Relaxed structures: Pd3Al

In Pd3Al, one Al atom in 8 was replaced by Si, Zn or Ga. All runs used one cell of 32 atoms, in which the atoms and the lattice relaxed.

Si substituting for Al in Pd3Al (P4/mbm), 1 in 8, relaxed in r2SCAN:
{"group": "Fmmm", "cell": {"a": 8.071, "b": 15.106, "c": 15.269}, "sites": [["Al", "4b", 0, 0, 0.5], ["Al", "8c", 0, 0.25, 0.25], ["Al", "8h", 0, 0.2495, 0.5], ["Al", "8i", 0, 0, 0.2504], ["Pd", "16j", 0.25, 0.25, 0.0972], ["Pd", "16k", 0.25, 0.1527, 0.25], ["Pd", "16m", 0, 0.1228, 0.1261], ["Pd", "16m", 0, 0.1249, 0.378], ["Pd", "16n", 0.2469, 0, 0.3466], ["Pd", "16o", 0.2403, 0.0952, 0], ["Si", "4a", 0, 0, 0]]}

Si substituting for Al in Pd3Al (P4/mbm), 1 in 8, relaxed in PBEsol:
{"group": "Fmmm", "cell": {"a": 8.043, "b": 14.981, "c": 15.168}, "sites": [["Al", "4a", 0, 0, 0], ["Al", "8c", 0, 0.25, 0.25], ["Al", "8h", 0, 0.25, 0.5], ["Al", "8i", 0, 0, 0.2494], ["Pd", "16j", 0.25, 0.25, 0.0984], ["Pd", "16k", 0.25, 0.1516, 0.25], ["Pd", "16m", 0, 0.1226, 0.3744], ["Pd", "16m", 0, 0.125, 0.1224], ["Pd", "16n", 0.2473, 0, 0.1522], ["Pd", "16o", 0.2414, 0.0963, 0.5], ["Si", "4b", 0, 0, 0.5]]}

Zn substituting for Al in Pd3Al (P4/mbm), 1 in 8, relaxed in r2SCAN:
{"group": "Fmmm", "cell": {"a": 8.143, "b": 15.138, "c": 15.143}, "sites": [["Al", "4a", 0, 0, 0], ["Al", "8c", 0, 0.25, 0.25], ["Al", "8h", 0, 0.2492, 0.5], ["Al", "8i", 0, 0, 0.2483], ["Pd", "16j", 0.25, 0.25, 0.1528], ["Pd", "16k", 0.25, 0.0972, 0.25], ["Pd", "16m", 0, 0.1252, 0.3737], ["Pd", "16m", 0, 0.1263, 0.125], ["Pd", "16n", 0.2458, 0, 0.0979], ["Pd", "16o", 0.2499, 0.1527, 0], ["Zn", "4b", 0, 0, 0.5]]}

Zn substituting for Al in Pd3Al (P4/mbm), 1 in 8, relaxed in PBEsol:
{"group": "Fmmm", "cell": {"a": 8.084, "b": 15.041, "c": 15.065}, "sites": [["Al", "4a", 0, 0, 0], ["Al", "8c", 0, 0.25, 0.25], ["Al", "8h", 0, 0.2494, 0.5], ["Al", "8i", 0, 0, 0.2488], ["Pd", "16j", 0.25, 0.25, 0.1512], ["Pd", "16k", 0.25, 0.0988, 0.25], ["Pd", "16m", 0, 0.1251, 0.374], ["Pd", "16m", 0, 0.126, 0.1249], ["Pd", "16n", 0.2466, 0, 0.0994], ["Pd", "16o", 0.2499, 0.1511, 0], ["Zn", "4b", 0, 0, 0.5]]}

Ga substituting for Al in Pd3Al (P4/mbm), 1 in 8, relaxed in r2SCAN:
{"group": "Fmmm", "cell": {"a": 8.111, "b": 15.165, "c": 15.196}, "sites": [["Al", "4a", 0, 0, 0], ["Al", "8c", 0, 0.25, 0.25], ["Al", "8h", 0, 0.2475, 0], ["Al", "8i", 0, 0, 0.2504], ["Ga", "4b", 0, 0, 0.5], ["Pd", "16j", 0.25, 0.25, 0.0975], ["Pd", "16k", 0.25, 0.1526, 0.25], ["Pd", "16m", 0, 0.125, 0.1253], ["Pd", "16m", 0, 0.1255, 0.3745], ["Pd", "16n", 0.2488, 0, 0.1529], ["Pd", "16o", 0.249, 0.0976, 0]]}

Ga substituting for Al in Pd3Al (P4/mbm), 1 in 8, relaxed in PBEsol:
{"group": "Fmmm", "cell": {"a": 8.074, "b": 15.055, "c": 15.095}, "sites": [["Al", "4a", 0, 0, 0], ["Al", "8c", 0, 0.25, 0.25], ["Al", "8h", 0, 0.2485, 0], ["Al", "8i", 0, 0, 0.2502], ["Ga", "4b", 0, 0, 0.5], ["Pd", "16j", 0.25, 0.25, 0.0987], ["Pd", "16k", 0.25, 0.1514, 0.25], ["Pd", "16m", 0, 0.125, 0.1252], ["Pd", "16m", 0, 0.1253, 0.3746], ["Pd", "16n", 0.249, 0, 0.1516], ["Pd", "16o", 0.2493, 0.0988, 0]]}
